Tetragonal LiCa2CuO4 from first principles

LiCa2CuO4 was derived from LiSr2CuO4 (P4/mmm; itself a constructed crystal) by replacing Sr by Ca.

How was it computed?
The geometry is from PBEsol (VASP, 520 eV cutoff) under symmetry constraints. Single-point runs followed with the hybrid HSE06 (VASP) and r2SCAN (Quantum ESPRESSO). Values from the machine-learned potential MACE-MPA-0 follow a separate relaxation.

Computing times, on virtual CPUs of a shared Intel Xeon server
Method | k-points | One run
PBEsol (VASP) | 6×6×10 | not given
r2SCAN (Quantum ESPRESSO) | 6×6×10 | 6.4 min on 8 CPUs
HSE06 (VASP) | 4×4×6 | not given
MACE-MPA-0 | n/a | under 1 s on 1 CPU
PBEsol+DMFT (w2dynamics) | 12×6×6 | not given
One run is the wall time to compute the 8-atom cell from scratch, at fixed geometry with those k-points, plus any analysis of its bands, orbitals and charges, which differs between methods. DMFT's k-points and times are for primitive cells, which can have fewer atoms, and one run covers its bands and all the iterations of its loop.

Where are the atoms?
The crystal is tetragonal (P4/mmm). Its primitive cell in fractional coordinates:
a, b, c = 5.364, 5.364, 3.147 Å; α, β, γ = 90°, 90°, 90°
Li 0 0 0
O 0.2579 0.2579 0
O 0.7421 0.7421 0
O 0.7421 0.2579 0
O 0.2579 0.7421 0
Cu 0.5 0.5 0
Ca 0 0.5 0.5
Ca 0.5 0 0.5

Li has 4 O at 1.96 Å; Ca has 8 O at 2.46 Å; Cu has 4 O at 1.84 Å.

What does the calculation predict?
Property | Method and value
Band gap (eV) | PBEsol gives 0.19, HSE06 gives 1.77, r2SCAN gives 0.45
Formation energy (eV/atom) | PBEsol gives −2.112, MACE-MPA-0 gives −2.152
Volume per atom (Å³) | PBEsol gives 11.32, MACE-MPA-0 gives 11.94
Bulk modulus (GPa) | PBEsol gives 114, MACE-MPA-0 gives 110
Harmonic-mean electron mass (m_e) | r2SCAN gives 1.221
Harmonic-mean hole mass (m_e) | r2SCAN gives 0.94

In Quantum ESPRESSO, PBEsol gives a band gap of 0.33 eV. Dynamical mean-field theory (PBEsol+DMFT in w2dynamics; U = 9.4 eV and J = 0.98 eV on Cu d; a static U of 8 eV on O p) describes the paramagnet at 600 K. Such results depend on U and J, and a gap is typically 0.6 eV off. The paramagnet is an insulator, whose states are 6% Cu d just below the gap and 33% just above. It has a gap of about 1.4 eV and no large unscreened d moment.

What is known of its stability?
At 0 K, N12 in the program VASP finds no imaginary vibration at the zone centre.